Relaxed surfaces of C8CsNaSe2Bi4 (C2/m)

Miller indices refer to the conventional cell with roughly a = 9.8 Å, b = 8.6 Å, c = 17.4 Å, beta = 88.3°. A slab's termination, or an adsorbate's site, needn't be the most stable one. Unless it was free, the lattice is the bulk crystal's, which may come from another functional.

A (22-1) slab (32 Bi, 64 C, 8 Cs, 8 Na and 16 Se atoms), relaxed in r2SCAN+rVV10 with the first 52 atoms held:
128
Lattice="6.5206 0 0 -1.8921 35.7903 0 0 0 31.0468" pbc="T T F"
Bi 0.817 8.519 12.782
C 3.605 15.516 12.933
Bi 0.023 25.99 12.901
Bi 3.061 26.398 12.86
C -0.601 33.413 12.931
Bi 4.327 8.07 12.983
C 5.001 15.461 13.196
C 0.797 33.357 13.193
Na 3.872 11.333 13.262
Se 3.105 28.976 13.347
Se 0.769 11.076 13.371
Cs -0.157 30.042 13.591
C 1.27 15.35 13.724
C 3.583 33.246 13.723
C 2.665 15.295 13.984
C -1.543 33.192 13.985
C 5.454 15.185 14.515
C 1.25 33.079 14.514
C 0.329 15.13 14.775
C 2.645 33.024 14.776
Cs 1.756 0.439 14.908
Se 0.83 19.404 15.128
Se 5.014 1.504 15.152
Na 4.248 19.147 15.237
C 3.119 15.019 15.303
C -1.09 32.914 15.306
Bi 3.793 22.41 15.516
Bi 5.059 4.083 15.639
Bi 1.576 4.49 15.598
C 4.515 14.964 15.567
C 0.308 32.858 15.568
Bi 0.782 21.961 15.717
Bi 0.307 25.75 15.944
Bi 4.443 7.839 16.022
Bi 1.406 7.431 16.063
C 0.781 14.854 16.093
Bi 3.817 25.301 16.145
C 3.095 32.747 16.095
C 2.179 14.798 16.355
Na 3.362 28.565 16.424
C 4.491 32.693 16.358
Se 4.488 10.417 16.509
Se 0.26 28.307 16.533
Cs 1.226 11.483 16.753
C 4.965 14.687 16.885
C 0.76 32.581 16.886
C -0.16 14.633 17.147
C 2.156 32.526 17.146
C 2.632 14.52 17.676
C -1.576 32.417 17.677
C 4.027 14.465 17.938
C -0.18 32.362 17.937
Cs 0.926 1.777 7.883
C 0.406 34.839 8.451
C 1.619 34.778 8.696
Se 4.298 2.691 9.078
C 4.481 34.75 9.084
Bi 1.2 5.659 9.234
C -0.684 34.562 9.325
Bi 4.597 5.227 9.372
Bi 0.992 8.577 9.698
C -0.048 16.117 9.902
C 2.226 34.393 9.89
Bi 4.035 9.004 10.013
Cs 0.783 12.785 10.067
C 1.175 16.075 10.129
C 3.617 34.348 10.122
Se 4.049 11.553 10.408
C 4.012 15.987 10.506
C -0.149 34.112 10.61
C 5.374 15.939 10.785
C 1.25 34.034 10.875
C 1.767 15.826 11.377
Cs 0.725 19.114 11.412
C 4.061 33.894 11.4
C 3.159 15.778 11.605
C -1.068 33.793 11.643
Se 1.377 2.053 11.677
Na 4.908 1.625 11.757
C -0.607 15.675 12.131
Bi 1.361 4.609 12.152
C 1.725 33.646 12.163
Bi 4.441 5.132 12.421
C 0.794 15.62 12.404
Se 3.991 19.857 12.362
C 3.123 33.584 12.422
Bi 3.978 22.438 12.478
Bi 0.45 23.041 12.727
Na 5.17 0.674 17.942
Se 4.061 18.724 18.097
Se 1.74 0.946 18.415
Cs 0.807 17.695 18.437
Bi 1.698 3.537 18.547
C 0.306 14.417 18.476
C 2.589 32.209 18.465
Bi 4.746 4.006 18.717
C 1.697 14.388 18.74
Bi 4.143 21.229 18.747
C 3.978 32.17 18.701
Bi 4.729 6.932 19.031
Bi 0.688 21.641 19.041
Bi 1.231 7.37 19.156
C 4.506 14.332 19.278
Bi 0.418 24.621 19.255
C 0.362 32.071 19.271
Na 4.235 10.267 19.432
Bi 3.507 24.913 19.392
C 1.72 31.93 19.533
C -0.614 14.335 19.552
Se 3.798 27.498 19.686
Se 1.189 9.864 19.877
C 4.58 31.906 19.932
C 2.144 14.344 20.094
Cs 0.591 28.891 20.128
C -0.723 31.878 20.164
C 3.54 14.316 20.327
C -0.07 14.354 20.918
C 1.288 14.417 21.208
C 4.12 14.348 21.612
C 5.349 14.349 21.786
Bi 4.049 20.979 21.821
Se 0.547 18.147 21.961
Bi 0.971 20.681 22.062
Bi 0.287 24.452 22.313
Bi 3.745 23.879 22.361
Na 3.926 27.243 22.555
Na 2.362 16.051 22.686
Se 0.362 26.911 23.113

A (021) slab (24 Bi, 48 C, 6 Cs, 6 Na and 12 Se atoms), relaxed in r2SCAN+rVV10 with the first 32 atoms held:
96
Lattice="9.8192 0 0 -5.5865 18.0315 0 0 0 28.0935" pbc="T T F"
Bi 1.754 9.831 12.358
Bi 6.664 9.805 12.461
Cs 4.923 2.051 12.716
C -4.358 16.841 12.656
C -1.906 16.841 12.658
C 0.552 16.839 12.657
C 3.005 16.84 12.656
Na 0.249 2.889 12.921
Se -3.157 12.37 13.018
Se 1.752 12.362 13.05
C -3.132 16.67 13.354
C -0.677 16.669 13.355
C 1.779 16.669 13.354
C 4.233 16.67 13.352
Bi -0.354 6.047 13.695
Bi 4.684 6.04 13.693
Bi -0.322 8.921 14.399
Bi 4.458 8.928 14.401
C -3.131 16.329 14.74
C -0.677 16.329 14.742
C 1.777 16.33 14.74
C 4.233 16.33 14.739
Se 7.39 2.606 15.044
Se 2.48 2.598 15.075
Na -0.926 12.078 15.173
Cs 4.219 12.917 15.378
C -4.357 16.158 15.436
C -1.905 16.158 15.437
C 0.551 16.16 15.438
C 3.004 16.16 15.436
Bi 2.479 5.163 15.632
Bi 7.388 5.137 15.736
Cs 0.009 3.119 7.751
Bi 2.299 10.776 8.068
Bi -2.872 10.81 8.174
Na 4.911 2.966 8.683
C 1.248 0.61 8.845
C 8.572 0.609 8.844
Se 2.33 13.203 8.781
C 3.701 0.825 8.899
C 6.115 0.815 8.898
Se -3.516 13.101 9.026
Bi 4.803 6.748 9.307
Bi -0.019 6.962 9.303
C 0 0.239 9.364
C 2.473 0.292 9.412
C 7.346 0.289 9.408
C 4.908 0.336 9.469
Bi -0.093 9.883 9.789
Bi 4.735 9.653 9.863
Se 7.412 3.639 10.468
Se 2.293 3.601 10.622
C -3.126 17.593 10.661
C -0.678 17.565 10.662
C 1.772 17.594 10.66
C 4.233 17.605 10.665
Cs -0.566 13.951 10.794
Bi 7.4 6.179 11.085
Na 4.172 12.871 11.119
Bi 2.469 6.151 11.203
C -4.356 17.317 11.31
C -1.904 17.281 11.309
C 0.55 17.283 11.309
C 3.003 17.318 11.309
C -4.359 15.718 16.784
C -1.907 15.682 16.784
C 0.553 15.682 16.784
C 3.006 15.717 16.785
Bi 6.673 8.817 16.891
Na 4.971 2.097 16.974
Bi 1.742 8.789 17.009
Cs -0.111 1.017 17.299
C -3.137 15.407 17.433
C -0.677 15.394 17.429
C 1.784 15.406 17.433
C 4.233 15.435 17.431
Se -2.97 11.367 17.472
Se 1.73 11.329 17.625
Bi 4.407 5.315 18.23
Bi -0.584 5.085 18.305
C 4.234 14.632 18.625
C -3.15 14.676 18.682
C -0.677 14.729 18.73
C 1.796 14.678 18.685
Bi -0.657 8.006 18.791
Bi 4.339 8.22 18.787
Se 2.839 1.867 19.068
C -4.378 14.143 19.194
C 3.027 14.153 19.196
C -1.925 14.358 19.249
C 0.57 14.359 19.249
Se 6.812 1.765 19.313
Na 4.232 12.002 19.41
Bi 2.195 4.158 19.92
Bi 6.843 4.192 20.025
Cs -0.686 11.849 20.343

A (130) slab (32 Bi, 64 C, 8 Cs, 8 Na and 16 Se atoms), relaxed in r2SCAN+rVV10 with the first 44 atoms held:
128
Lattice="15.3412 0 0 -0.6499 17.5145 0 0 0 27.3685" pbc="T T F"
Cs 7.04 3.044 11.662
Se 14.727 4.137 11.662
Bi 14.705 6.76 11.757
C 4.997 17.393 11.967
C 10.111 17.391 11.969
C 3.619 17.389 12.312
C 13.847 17.389 12.309
C 7.357 17.384 12.655
C 12.469 17.385 12.656
Se 3.4 13.125 12.929
Na 10.851 13.356 12.884
Bi 4.108 6.746 13.027
Bi 11.4 7.145 12.977
Bi 11.431 10.103 13.018
Bi 3.382 10.501 12.968
C 0.864 17.381 12.995
C 5.976 17.381 13
Na 11.98 3.892 13.111
Se 4.09 4.122 13.066
C -0.517 17.378 13.34
C 9.712 17.376 13.339
C 3.221 17.373 13.683
C 8.334 17.373 13.686
C 1.843 17.369 14.028
C 12.07 17.371 14.026
Bi 8.126 10.488 14.238
Se 8.104 13.11 14.333
Cs 0.45 14.203 14.333
Cs 1.126 3.014 14.409
Se 8.813 4.107 14.408
Bi 0.896 7.122 14.386
Bi 0.68 10.096 14.355
C 5.577 17.366 14.371
C 10.691 17.366 14.37
Bi 8.791 6.73 14.503
C 4.197 17.361 14.715
C 14.424 17.363 14.713
C 7.933 17.359 15.056
C 13.046 17.359 15.059
C 1.443 17.354 15.401
C 6.555 17.356 15.402
Na 4.937 13.326 15.631
Bi 12.81 10.472 15.714
Se 12.827 13.096 15.675
Cs 12.261 14.541 8.223
C -0.397 17.45 8.354
Cs 12.904 2.864 8.475
C 13.735 17.444 8.642
Bi 12.426 9.975 8.723
Se 4.018 13.104 8.747
C 8.478 17.407 8.696
Bi 4.715 10.641 8.759
Bi 4.899 6.424 8.894
C 2.067 17.42 8.884
Se 4.709 3.891 8.977
Bi 13.065 7.115 9.044
C 7.274 17.408 8.981
C 0.738 17.434 9.201
C 10.956 17.41 9.178
C 9.611 17.404 9.536
C 4.444 17.395 9.571
C 3.069 17.405 9.857
C 13.233 17.418 9.958
Bi 10.293 6.468 10.217
Bi 2.131 10.012 10.182
Se 9.813 13.036 10.231
C 6.75 17.408 10.274
C 11.856 17.406 10.262
Bi 9.743 10.45 10.374
Bi 2.256 7.068 10.453
Na 1.747 13.48 10.507
C 0.287 17.417 10.598
C 5.372 17.402 10.597
Na 2.399 3.656 10.692
Se 10.411 3.915 10.653
C 9.147 17.398 10.932
C 14.252 17.409 10.946
Cs 6.488 14.118 11.115
Bi 14.006 10.657 11.223
Se 14.142 13.276 11.174
Bi 6.718 7.115 11.296
Bi 6.568 10.077 11.284
C 2.652 17.4 11.271
C 7.766 17.398 11.28
C 1.273 17.401 11.616
C 11.482 17.394 11.638
Na 5.995 3.843 15.479
C 0.071 17.384 15.733
C 10.283 17.389 15.747
Se 13.248 4.022 15.842
Bi 5.354 10.028 15.767
Bi 13.451 6.606 15.918
Bi 5.249 7.121 16.103
C 3.793 17.355 16.087
C 8.904 17.378 16.092
C 2.412 17.38 16.434
C 12.646 17.445 16.422
C 6.183 17.339 16.772
C 11.267 17.457 16.766
Bi 9.826 10.169 16.93
C 0.35 0.013 17.103
Bi 1.946 10.538 17.116
C 4.808 17.351 17.094
Bi 10.15 7.213 17.187
Se 2.154 13.133 17.249
Bi 2.079 6.607 17.319
C 14.314 0.066 17.407
Cs 9.755 14.245 17.464
C 8.496 17.385 17.506
Se 2.189 4.065 17.637
Cs 10.211 3.156 17.667
C 7.121 17.333 17.791
C 1.954 17.5 17.822
Na 14.762 13.46 17.857
Se 6.47 13.199 18.118
C 11.457 0.032 18.161
C 1.266 0.15 18.164
Se 6.861 4.11 18.215
Bi 7.271 6.622 18.331
Bi 6.902 10.711 18.269
Bi 14.486 10.081 18.363
C 4.278 17.4 18.381
C 9.479 17.471 18.516
C 13.81 0.268 18.709
Bi 14.642 7.141 18.667
C 3.079 17.497 18.668
C 12.599 0.194 18.982
Na 0.486 2.232 19.138

A (22-1) slab (32 Bi, 64 C, 8 Cs, 8 Na and 16 Se atoms), relaxed in r2SCAN+rVV10 with the first 56 atoms held:
128
Lattice="6.5206 0 0 -1.8921 35.7903 0 0 0 28.4992" pbc="T T F"
Cs 0.373 18.998 11.746
Se 1.339 2.173 11.966
Se 3.632 20.063 11.99
Na 4.757 1.915 12.075
C -0.58 15.682 12.144
C 1.736 33.578 12.141
Bi 4.303 5.179 12.354
C 0.818 15.626 12.406
Bi 0.193 23.049 12.436
C 3.132 33.523 12.405
Bi 3.676 22.642 12.477
Bi 1.292 4.73 12.555
Bi 0.817 8.519 12.782
C 3.605 15.516 12.933
Bi 0.023 25.99 12.901
Bi 3.061 26.398 12.86
C -0.601 33.413 12.931
Bi 4.327 8.07 12.983
C 5.001 15.461 13.196
C 0.797 33.357 13.193
Na 3.872 11.333 13.262
Se 3.105 28.976 13.347
Se 0.769 11.076 13.371
Cs -0.157 30.042 13.591
C 1.27 15.35 13.724
C 3.583 33.246 13.723
C 2.665 15.295 13.984
C -1.543 33.192 13.985
C 5.454 15.185 14.515
C 1.25 33.079 14.514
C 0.329 15.13 14.775
C 2.645 33.024 14.776
Cs 1.756 0.439 14.908
Se 0.83 19.404 15.128
Se 5.014 1.504 15.152
Na 4.248 19.147 15.237
C 3.119 15.019 15.303
C -1.09 32.914 15.306
Bi 3.793 22.41 15.516
Bi 5.059 4.083 15.639
Bi 1.576 4.49 15.598
C 4.515 14.964 15.567
C 0.308 32.858 15.568
Bi 0.782 21.961 15.717
Bi 0.307 25.75 15.944
Bi 4.443 7.839 16.022
Bi 1.406 7.431 16.063
C 0.781 14.854 16.093
Bi 3.817 25.301 16.145
C 3.095 32.747 16.095
C 2.179 14.798 16.355
Na 3.362 28.565 16.424
C 4.491 32.693 16.358
Se 4.488 10.417 16.509
Se 0.26 28.307 16.533
Cs 1.226 11.483 16.753
Cs 1.018 1.647 8.143
C 0.411 34.519 8.36
C 4.612 17.059 8.491
Se 0.257 20.685 8.601
C 1.625 34.471 8.604
C -0.699 16.887 8.703
Na 2.849 19.344 8.706
C 4.487 34.46 8.997
C 2.168 16.882 9.095
Se 4.353 2.608 9.23
C -0.677 34.3 9.249
Bi 4.519 5.177 9.312
C 3.527 16.7 9.343
Bi 0.429 23.135 9.335
Bi 1.09 5.606 9.527
Bi 3.497 23.469 9.461
Bi 0.983 8.551 9.696
Bi 3.306 26.408 9.784
C 2.231 34.169 9.823
C -0.085 16.401 9.855
Bi -0.181 26.964 9.914
Bi 4.035 9.018 10.022
Cs 0.737 12.837 10.1
C 1.311 16.358 10.087
Se -0.186 29.546 10.062
C 3.623 34.132 10.057
Se 4.002 11.581 10.395
Na 3.205 29.754 10.538
C 4.063 16.166 10.599
C -0.142 33.951 10.567
C 5.463 16.046 10.846
C 1.258 33.888 10.834
C 1.755 15.907 11.37
C 4.068 33.773 11.364
C 3.145 15.847 11.63
C -1.062 33.707 11.619
C 4.974 14.634 16.87
C 0.769 32.563 16.88
C -0.156 14.573 17.129
C 2.16 32.497 17.135
C 2.656 14.434 17.653
C -1.551 32.383 17.665
C 4.056 14.314 17.901
C -0.151 32.32 17.932
Na 4.915 0.726 17.961
Se 4.117 18.899 18.104
Se 1.785 0.934 18.437
C 0.288 14.122 18.412
Cs 0.862 17.644 18.399
C 2.605 32.138 18.442
Bi 4.085 21.463 18.477
Bi 1.78 3.517 18.586
C 1.684 14.079 18.644
Bi 4.814 4.073 18.715
C 3.996 32.102 18.676
Bi 0.616 21.929 18.803
Bi 4.623 7.012 19.038
Bi 0.509 24.874 18.972
Bi 1.17 7.345 19.164
C 4.593 13.78 19.156
Bi 3.601 25.303 19.187
Se 3.766 27.873 19.269
C 0.384 31.971 19.25
C -0.569 13.598 19.404
C 1.741 31.81 19.503
Na 5.271 11.136 19.793
C 2.298 13.593 19.796
Se 1.342 9.795 19.898
C 4.602 31.8 19.895
C 3.507 13.422 20.009
C -0.704 31.751 20.139
Cs 0.581 28.833 20.356

A (130) slab (32 Bi, 64 C, 8 Cs, 8 Na and 16 Se atoms), relaxed in r2SCAN+rVV10 with the first 46 atoms held:
128
Lattice="15.3412 0 0 -0.6499 17.5145 0 0 0 27.3672" pbc="T T F"
C 4.42 17.419 11.966
C 9.533 17.419 11.969
C 3.042 17.415 12.312
C 13.271 17.413 12.311
Na 1.424 13.385 12.541
Bi 1.973 7.174 12.634
Bi 9.296 10.531 12.624
Se 9.314 13.155 12.585
Se 10.004 4.151 12.723
Bi 10.021 6.776 12.684
Bi 2.004 10.132 12.675
C 6.778 17.411 12.651
C 11.89 17.411 12.657
Na 2.553 3.921 12.767
C 0.285 17.406 12.996
C 5.397 17.408 12.997
C 9.135 17.403 13.339
C 14.248 17.403 13.342
C 2.643 17.4 13.683
C 7.757 17.399 13.684
Bi 14.04 10.517 13.895
Bi 6.81 7.151 14.043
Bi 6.593 10.126 14.012
Se 14.018 13.14 13.99
Cs 6.364 14.233 13.989
C 1.263 17.396 14.027
C 11.491 17.396 14.027
Cs 7.04 3.044 14.065
Se 14.727 4.137 14.065
Bi 14.705 6.76 14.159
C 4.997 17.393 14.37
C 10.111 17.391 14.372
C 3.619 17.389 14.715
C 13.847 17.389 14.712
C 7.357 17.384 15.058
C 12.469 17.385 15.059
Se 3.4 13.125 15.332
Na 10.851 13.356 15.287
Bi 4.108 6.746 15.43
Bi 11.4 7.145 15.38
Bi 11.431 10.103 15.421
Bi 3.382 10.501 15.371
C 0.864 17.381 15.398
C 5.976 17.381 15.403
Na 11.98 3.892 15.514
Se 4.09 4.122 15.469
Cs 3.73 2.502 7.92
Cs 3.185 14.812 7.88
Bi 3.186 10.013 8.346
Bi 10.534 6.544 8.396
Bi 3.535 7.065 8.412
Se 9.94 13.145 8.438
C 14.388 17.4 8.362
Se 10.483 4.001 8.463
Bi 10.626 10.683 8.492
C 13.181 17.418 8.644
C 7.885 17.477 8.7
C 1.525 17.38 8.841
C 6.674 17.472 8.974
C 0.183 17.393 9.202
C 10.366 17.454 9.197
C 3.853 17.416 9.545
C 9.023 17.458 9.533
Se 0.563 13.109 9.801
Bi 0.89 6.427 9.867
Bi 8.002 10.073 9.86
Bi 0.494 10.53 9.936
C 2.478 17.399 9.897
C 12.659 17.424 9.939
Se 1.209 3.879 10.18
Bi 8.083 7.146 10.189
Na 7.668 13.545 10.189
Na 8.327 3.604 10.318
C 6.157 17.447 10.277
C 11.281 17.432 10.257
C -0.279 17.406 10.594
C 4.783 17.43 10.594
Cs 12.496 14.131 10.743
Bi 12.496 7.163 10.761
Se 4.764 13.229 10.833
Cs 13.074 3.172 10.852
Bi 12.596 10.107 10.896
C 8.563 17.437 10.932
C 13.681 17.416 10.942
Se 5.309 3.94 10.956
Bi 5.094 6.543 11.026
Bi 4.627 10.624 10.957
C 2.068 17.409 11.287
C 7.18 17.433 11.279
C 0.694 17.408 11.627
C 10.903 17.42 11.635
C 9.705 17.321 15.733
C -0.51 17.38 15.736
C 8.333 17.285 16.07
C 3.223 17.369 16.087
C 12.057 17.329 16.425
C 1.839 17.379 16.432
Bi 0.419 10.184 16.575
Bi 8.349 6.848 16.765
Bi 7.892 10.686 16.787
C 5.618 17.241 16.773
C 10.675 17.256 16.768
Bi 0.656 7.232 16.883
Se 8.212 13.245 16.905
Se 8.582 4.283 17.047
C 4.245 17.29 17.088
C 14.455 17.365 17.116
Cs 0.964 3.071 17.199
Cs 0.466 14.185 17.19
C 7.925 17.014 17.424
C 13.072 17.323 17.431
Na 5.903 3.775 17.69
Se 12.424 13.207 17.766
C 6.555 16.919 17.78
C 1.371 17.364 17.83
Bi 13.142 6.698 17.951
Bi 5.103 10.221 17.99
Bi 12.909 10.737 17.994
Se 13.078 4.163 18.122
Bi 5.459 7.289 18.104
C 10.214 17.059 18.144
C 0.028 17.364 18.181
C 8.882 16.772 18.447
C 3.711 17.244 18.382
C 12.539 17.23 18.715
C 2.509 17.31 18.672
C 11.34 17.081 18.985
Na 7.308 15.124 19.237

A (133) slab (40 Bi, 80 C, 10 Cs, 10 Na and 20 Se atoms), relaxed in r2SCAN+rVV10 with the first 56 atoms held:
160
Lattice="15.3412 0 0 -3.0504 19.275 0 0 0 28.7191" pbc="T T F"
Se 13.517 10.185 12.163
Na 6.066 9.996 12.302
Bi 2.877 13.157 12.347
C 2.493 5.592 12.361
C 12.72 5.592 12.359
C 6.227 5.736 12.672
C 11.34 5.735 12.672
Na 11.501 1.474 13.043
C -0.267 5.879 12.983
C 4.847 5.879 12.985
Bi 11.639 17.589 12.997
Se 4.05 1.285 13.181
C 8.583 6.022 13.294
C 13.696 6.023 13.297
Bi -0.428 14.027 13.286
Bi 4.193 17.284 13.27
Se 2.899 10.746 13.382
Bi 7.621 13.688 13.502
C 2.093 6.165 13.609
C 7.205 6.167 13.609
Cs 10.553 9.758 13.85
C 0.712 6.31 13.922
C 10.941 6.308 13.917
Cs 1.1 2.86 13.99
C 4.448 6.451 14.231
C 9.56 6.453 14.231
Bi 0.982 18.205 14.338
Se 8.754 1.872 14.457
C 3.07 6.596 14.545
C 13.298 6.595 14.543
Bi 4.41 14.609 14.569
Bi 9.03 17.866 14.554
Se 7.603 11.333 14.659
Na 0.152 11.144 14.797
Bi 12.305 14.304 14.843
C 6.806 6.739 14.854
C 11.92 6.739 14.856
C 0.313 6.883 15.168
C 5.427 6.882 15.167
Na 5.587 2.622 15.538
C -1.067 7.026 15.481
C 9.16 7.027 15.479
Bi 5.725 18.736 15.493
Se 13.477 2.433 15.677
C 2.669 7.169 15.79
C 7.782 7.17 15.792
Bi 9 15.174 15.781
Bi -1.721 18.431 15.766
Se 12.326 11.893 15.878
Bi 1.707 14.835 15.997
C 1.291 7.314 16.104
C 11.52 7.312 16.104
Cs 4.639 10.905 16.345
C 5.027 7.455 16.413
C 10.139 7.457 16.418
Cs 10.527 4.007 16.485
Bi 11.933 12.94 7.606
Se -1.369 11.159 7.709
Se -2.683 17.685 7.72
Bi 0.524 14.9 8.061
Cs 12.684 0.385 8.276
Cs 7.297 7.145 8.592
Bi 3.773 11.296 8.568
C 4.998 3.356 8.717
C 10.877 3.259 8.886
C 3.788 3.386 8.995
C 7.509 3.69 9.034
C 13.615 3.287 9.137
Bi -2.353 15.583 9.141
Se 1.497 18.763 9.131
C 12.282 3.549 9.249
Bi 4.976 15.784 9.322
C 6.149 3.855 9.359
Bi 0.606 12.25 9.387
Bi 9.443 12.168 9.401
Na 1.651 0.802 9.452
C 0.833 3.464 9.607
Na 12.246 9.649 9.619
C 9.955 3.963 9.704
C -0.551 3.771 9.812
C 8.486 4.149 9.921
Se 4.579 9.196 9.868
C 3.215 4.078 10.072
Se 9.471 9.627 10.106
Bi 1.958 16.486 10.22
C 1.81 4.195 10.363
C 12.109 4.465 10.376
Bi 5.325 13.048 10.428
C 5.652 4.555 10.562
C 10.765 4.66 10.649
Bi 10.215 16.052 10.77
Se 7.285 19.237 10.796
C 4.25 4.692 10.88
C 14.478 4.666 10.92
Cs 7.037 1.2 11.084
C 8.04 4.872 11.143
Cs 1.244 8.568 11.054
C 13.125 4.931 11.187
Bi -1.946 12.6 11.171
C 6.644 5.069 11.447
C 1.493 5.033 11.486
Bi 6.805 16.809 11.557
Se 14.614 0.608 11.747
C 0.121 5.214 11.78
C 10.344 5.296 11.796
Bi 10.354 13.386 12.036
C 3.868 5.401 12.067
C 8.967 5.407 12.083
Bi -0.534 16.778 12.115
Bi 13.657 0.033 16.684
C 3.649 7.62 16.721
C 13.893 7.654 16.686
C 7.402 7.821 17.006
C 12.516 7.752 16.981
Se 1.537 12.539 17.249
C 0.872 8.018 17.306
C 6.031 7.956 17.315
Bi 3.259 19.134 17.257
Bi -2.087 15.956 17.35
Se 2.427 2.969 17.549
Bi 6.353 15.51 17.494
C 9.739 8.106 17.599
C -0.519 8.222 17.604
C 3.262 8.318 17.923
C 8.384 8.37 17.872
Na -0.445 3.341 18.059
C 12.097 8.377 18.133
C 1.86 8.559 18.18
Bi 10.735 0.362 18.297
Bi 2.043 0.418 18.433
C 10.753 8.559 18.419
Bi 2.97 16.357 18.355
C 5.711 8.693 18.508
Se 7.611 3.635 18.674
Se 6.234 13.191 18.717
C 4.306 8.856 18.774
C -0.965 9.015 18.77
Bi 10.386 16.532 18.941
C 12.91 9.131 19.029
C 8.08 9.214 19.027
Cs 4.473 5.282 19.299
C 6.7 9.345 19.294
C 1.36 9.395 19.287
Cs -1.576 12.48 19.309
Bi 0.137 16.607 19.337
Na 3.542 12.48 19.421
Bi 7.964 1.124 19.477
C 10.574 9.505 19.5
C 0.008 9.642 19.548
Se 12.627 3.928 19.73
C 9.249 9.811 19.686
Na 8.883 12.448 19.653
C 3.744 9.662 19.784
C 12.001 9.88 19.82
Bi 7.454 17.083 19.821
C 2.523 9.864 19.95
Na 9.904 4.408 20.201
Bi 11.828 19.005 20.292
Se 10.876 14.458 20.394
Bi 12.357 1.452 20.633

A (111) slab (16 Bi, 32 C, 4 Cs, 4 Na and 8 Se atoms), relaxed in r2SCAN+rVV10 with the first 24 atoms held:
64
Lattice="6.5206 0 0 0.3631 18.518 0 0 0 28.2381" pbc="T T F"
Se 5.014 8.233 12.073
C 1.291 3.762 12.153
C 2.689 3.848 12.407
Cs 1.756 7.193 12.409
Bi 1.69 15.143 12.555
C 5.475 4.025 12.919
Bi 5.199 14.86 12.957
C 0.349 4.112 13.172
C 3.142 4.286 13.684
C 4.537 4.373 13.937
Bi 5.175 12.056 13.899
Bi 2.165 11.773 14.301
Cs 1.736 1.205 14.447
C 0.802 4.549 14.449
C 2.2 4.636 14.703
Se 4.997 0.164 14.783
Se 2.212 9.275 15.105
C 4.987 4.811 15.211
Na 5.63 9.11 15.331
C 6.383 4.899 15.465
Bi 5.316 16.219 15.686
Bi 2.278 15.89 15.93
C 2.652 5.074 15.976
C 4.048 5.16 16.228
Cs 2.379 17.616 8.028
Bi 1.091 9.678 8.541
C 6.477 1.888 8.748
C 1.171 2.068 8.921
Se 1.383 7.134 8.861
Se 5.509 16.342 8.898
C 4.016 2.086 9.327
Na 4.965 7.07 9.442
C 5.379 2.295 9.547
Bi 1.858 13.69 9.817
Bi 4.947 14.057 9.949
C 1.776 2.674 10.025
C 3.168 2.731 10.253
C 5.925 3.011 10.715
C 0.806 3.177 10.942
Bi 5.65 10.505 10.88
Bi 2.251 10.993 11.082
Na 5.355 18.135 11.249
C 3.62 3.386 11.439
Se 1.892 17.575 11.624
C 5.01 3.492 11.684
C 0.328 5.376 16.721
C 1.718 5.468 16.967
Bi 5.425 12.688 17.078
Na 4.931 1.475 17.406
Bi 2.036 13.292 17.362
C 4.529 5.666 17.473
C 5.929 5.79 17.719
Se 5.588 10.259 17.949
Se 1.909 1.465 17.963
C 2.165 6.003 18.209
C 3.558 6.088 18.435
Bi 2.237 17.452 18.57
Bi 5.762 16.821 18.786
C 6.467 6.365 18.96
C 1.306 6.507 19.201
Cs 2.338 9.444 19.154
C 4.149 6.626 19.585
Bi 6.481 14.116 19.582
C 5.371 6.731 19.767
